Relaxed structures: Ti4VGa3

Films of Ti4VGa3 were cut with (100) or (101) faces. Each has the bulk's composition, and bare surfaces. Indices refer to the conventional cell of the ordered crystal (I4/mcm). The in-plane lattice was held at the bulk's, and all atoms relaxed.

Ti4VGa3 (I4/mcm), spin-polarized, relaxed in PBEsol:
{"group": "I4/mcm", "cell": {"a": 9.979, "c": 4.905}, "sites": [["Ga", "4a", 0, 0, 0.25], ["Ga", "8h", 0.1603, 0.3397, 0.5], ["Ti", "16k", 0.0795, 0.2249, 0], ["V", "4b", 0, 0.5, 0.25]]}

The (100) surface of Ti4VGa3 (I4/mcm), 10.0 Å film, spin-polarized, relaxed in r2SCAN (doubtful):
32
Lattice="5.0027 0 0 0 10.0391 0 0 0 22.479" pbc="T T F"
Ti 0 4.176 6.657
Ti 2.501 5.863 6.657
Ga 0 1.572 7.123
Ga 2.501 8.467 7.123
Ti 2.501 2.741 7.803
Ti 0 7.298 7.803
V 1.251 0 8.815
V 3.752 0 8.815
Ga 1.251 5.02 8.808
Ga 3.752 5.02 8.808
Ti 0 2.726 9.477
Ti 2.501 7.313 9.477
Ga 2.501 1.667 10.327
Ga 0 8.372 10.327
Ti 2.501 4.243 11.071
Ti 0 5.796 11.071
Ti 0 0.776 11.409
Ti 2.501 9.263 11.409
Ga 0 3.352 12.152
Ga 2.501 6.687 12.152
Ti 2.501 2.293 13.002
Ti 0 7.746 13.002
Ga 1.251 0 13.671
Ga 3.752 0 13.671
V 1.251 5.02 13.664
V 3.752 5.02 13.664
Ti 0 2.279 14.676
Ti 2.501 7.76 14.676
Ga 2.501 3.447 15.356
Ga 0 6.592 15.356
Ti 2.501 0.843 15.822
Ti 0 9.196 15.822

The (100) surface of Ti4VGa3 (I4/mcm), 10.0 Å film, spin-polarized, relaxed in PBEsol:
32
Lattice="4.9052 0 0 0 9.9793 0 0 0 22.479" pbc="T T F"
Ti 0 4.07 6.744
Ti 2.453 5.909 6.744
Ga 0 1.5 7.117
Ga 2.453 8.479 7.117
Ti 2.453 2.728 7.8
Ti 0 7.252 7.8
Ga 1.226 4.99 8.84
Ga 3.679 4.99 8.84
V 1.226 0 8.879
V 3.679 0 8.879
Ti 0 2.714 9.443
Ti 2.453 7.265 9.443
Ga 2.453 1.682 10.349
Ga 0 8.297 10.349
Ti 2.453 4.222 11.093
Ti 0 5.757 11.093
Ti 0 0.768 11.386
Ti 2.453 9.212 11.386
Ga 0 3.307 12.13
Ga 2.453 6.672 12.13
Ti 2.453 2.276 13.036
Ti 0 7.704 13.036
Ga 1.226 0 13.639
Ga 3.679 0 13.639
V 1.226 4.99 13.6
V 3.679 4.99 13.6
Ti 0 2.262 14.679
Ti 2.453 7.717 14.679
Ga 2.453 3.489 15.362
Ga 0 6.49 15.362
Ti 2.453 0.919 15.735
Ti 0 9.06 15.735

The (101) surface of Ti4VGa3 (I4/mcm), 11.0 Å film, spin-polarized, relaxed in r2SCAN (doubtful):
40
Lattice="7.5265 -0.0103 0 -0.821 7.4816 0 0 0 23.3037" pbc="T T F"
Ti 5.709 5.377 6.679
Ga 3.395 1.535 6.901
Ga 7.079 0.421 6.992
Ti 1.193 6.726 7.201
V 3 4.012 7.288
Ti 5.75 2.708 7.418
Ga 0.376 4.226 7.541
Ti 3.827 6.988 8.037
Ti 1.205 1.914 8.488
Ga 4.696 4.688 9.109
Ti -0.65 6.271 9.192
Ga 6.331 1.071 9.391
V 2.12 4.828 9.398
Ti 3.859 2.233 9.569
Ga 1.707 7.398 9.846
Ti 6.882 3.594 10.161
Ti 4.119 6.765 10.882
Ga 1.715 3.026 11.257
Ti 0.428 0.677 11.517
Ga 5.504 1.819 11.652
V 1.319 5.553 11.652
Ti 4.094 4.131 11.787
Ga 6.291 5.663 12.046
Ti 3.044 0.985 12.422
Ti 7.12 3.38 13.142
Ga 3.112 6.137 13.457
Ti 6.093 0.229 13.734
Ga 4.671 2.561 13.912
V 0.512 6.271 13.905
Ti 2.245 3.672 14.111
Ga 0.917 1.335 14.195
Ti 5.241 5.037 14.816
Ti 3.297 0.719 15.267
Ga 0.102 4.472 15.763
Ti 6.361 2.159 15.886
V -0.394 7.058 16.016
Ti 2.499 5.554 16.103
Ga 3.945 3.234 16.312
Ga 4.628 7.174 16.403
Ti 1.493 2.416 16.625

The (101) surface of Ti4VGa3 (I4/mcm), 11.0 Å film, spin-polarized, relaxed in PBEsol:
40
Lattice="7.4705 -0.0002 0 -0.805 7.427 0 0 0 23.3037" pbc="T T F"
Ti 5.503 5.283 6.764
Ga 7.007 0.387 7.029
Ga 3.303 1.571 6.983
Ti 1.217 6.667 7.269
Ti 5.646 2.751 7.503
V 2.999 4.055 7.549
Ga 0.339 4.212 7.618
Ti 3.809 6.895 8.032
Ti 1.156 1.877 8.551
Ti -0.625 6.269 9.226
Ga 4.695 4.705 9.255
Ga 6.232 1.08 9.396
V 2.129 4.829 9.445
Ti 3.807 2.26 9.604
Ga 1.732 7.362 9.855
Ti 6.866 3.564 10.202
Ti 4.094 6.769 10.935
Ga 1.73 3.024 11.298
Ti 0.416 0.701 11.433
Ga 5.48 1.83 11.652
V 1.336 5.536 11.652
Ti 4.099 4.1 11.871
Ga 6.267 5.657 12.006
Ti 3.07 0.984 12.369
Ti 7.055 3.394 13.102
Ga 3.109 6.126 13.449
Ti 6.089 0.212 13.7
Ga 4.654 2.496 13.908
V 0.548 6.248 13.859
Ga 0.952 1.359 14.048
Ti 2.276 3.665 14.078
Ti 5.188 4.962 14.752
Ti 3.226 0.714 15.272
Ga 0.128 4.403 15.686
Ti 6.378 2.093 15.801
V -0.316 7.03 15.754
Ti 2.473 5.54 16.035
Ga 3.882 3.192 16.275
Ga 4.652 7.064 16.32
Ti 1.44 2.225 16.539
